Relaxed crystal structures

Fe2O3 (C2/m), relaxed in r2SCAN:
{"group": "C2/m", "cell": {"a": 5.223, "b": 8.869, "c": 5.005, "beta": 109.89}, "sites": [["Fe", "2c", 0, 0, 0.5], ["Fe", "2b", 0, 0.5, 0], ["Fe", "4g", 0, 0.1733, 0], ["O", "4i", 0.2146, 0, 0.2417], ["O", "8j", 0.2496, 0.3449, 0.2176]]}

Fe2O3 (R-3), relaxed in r2SCAN:
{"group": "R-3", "cell": {"a": 5.091, "c": 13.988}, "sites": [["Fe", "3a", 0, 0, 0], ["Fe", "3b", 0, 0, 0.5], ["Fe", "6c", 0, 0, 0.2989], ["O", "18f", 0.3189, -0.0358, 0.0767]]}

Fe5O8 (C2), relaxed in r2SCAN:
{"group": "C2", "cell": {"a": 10.179, "b": 5.878, "c": 6.779, "beta": 136.89}, "sites": [["Fe", "2b", 0, 0, 0.5], ["Fe", "2a", 0, 0.2563, 0], ["Fe", "2a", 0, 0.7473, 0], ["Fe", "4c", 0.3, 0.0032, 0.1069], ["O", "4c", 0.0001, 0.0129, 0.1881], ["O", "4c", 0.0334, 0.4767, 0.2194], ["O", "4c", 0.3034, 0.2725, 0.2561], ["O", "4c", 0.2822, 0.7264, 0.228]]}

Fe2O3 (P-31c), relaxed in r2SCAN:
{"group": "P-31c", "cell": {"a": 5.083, "c": 9.387}, "sites": [["Fe", "2b", 0, 0, 0], ["Fe", "2c", "1/3", "2/3", 0.25], ["Fe", "4f", "1/3", "2/3", 0.9522], ["O", "12i", 0.3213, 0.9657, 0.1148]]}
